Relaxed point defects in Zr2Ta2C3 (C2/m)

Each is one defect in a periodic cell, named by the atoms that it adds and removes. Nearby atoms may have rearranged, and its site needn't be the most stable one. Unless it was free, the lattice is the bulk crystal's, which may come from another functional.

One interstitial Si atom (C30SiTa20Zr20), relaxed in r2SCAN with the lattice free:
71
Lattice="-4.129 -8.1427 -5.418 4.129 -8.1427 5.418 -10.9807 0 -0.0197" pbc="T T T"
C -4.141 -8.144 -5.409
Zr -11.251 -8.144 -4.909
C -12.776 -9.774 -4.085
C -12.776 -6.515 -4.085
C -7.246 -8.144 -4.034
Ta -8.594 -9.749 -3.518
Ta -3.116 -8.144 -3.523
Ta -8.594 -6.539 -3.518
Si -10.305 -8.144 -2.726
Ta -12.033 -13.013 -1.929
Ta -6.547 -11.385 -1.931
Ta -12.016 -9.749 -1.933
Ta -6.513 -8.144 -1.909
Ta -12.016 -6.539 -1.933
Ta -6.547 -4.903 -1.931
Ta -12.033 -3.275 -1.929
C -7.882 -13.019 -1.414
C -2.401 -11.422 -1.394
C -7.834 -9.774 -1.366
C -2.384 -8.144 -1.398
C -7.834 -6.515 -1.366
C -2.401 -4.866 -1.394
C -7.881 -3.269 -1.414
Zr -9.51 -14.642 -0.82
Zr -3.983 -9.78 -0.77
Zr -3.983 -6.508 -0.77
Zr -9.51 -1.647 -0.82
Zr -3.991 -13.035 -0.749
Zr -9.472 -11.396 -0.742
Zr -9.472 -4.893 -0.742
Zr -3.991 -3.254 -0.749
Zr -9.359 -8.144 -0.543
C -5.496 -14.655 -0.068
C -5.496 -1.633 -0.068
C -0.007 -13.021 0.005
C -5.494 -11.411 -0.019
C -5.489 -8.144 -0.023
C -5.494 -4.878 -0.019
C -0.007 -3.268 0.005
C -0.005 -9.776 0.055
C -0.005 -6.512 0.055
Zr -7.009 -13.035 0.708
Zr -1.509 -11.397 0.735
Zr -1.509 -4.892 0.735
Zr -7.009 -3.253 0.709
Zr -1.518 -14.651 0.756
Zr -6.971 -9.79 0.787
Zr -1.509 -8.144 0.756
Zr -6.971 -6.499 0.787
Zr -1.518 -1.638 0.756
C -3.099 -13.009 1.381
C -8.6 -11.412 1.38
C -3.116 -9.78 1.353
C -3.116 -6.509 1.353
C -8.6 -4.876 1.38
C -3.099 -3.28 1.381
C -8.57 -8.144 1.482
Ta 1.046 -13.046 1.917
Ta -4.448 -11.418 1.895
Ta -4.45 -8.144 1.859
Ta -4.448 -4.871 1.895
Ta 1.046 -3.243 1.917
Ta 1.047 -9.792 1.965
Ta 1.047 -6.496 1.965
Ta -2.418 -9.792 3.439
Ta -2.418 -6.496 3.439
Ta -7.903 -8.144 3.526
C -3.782 -8.144 3.903
C 1.744 -9.78 4.051
C 1.744 -6.509 4.051
Zr 0.138 -8.144 4.648
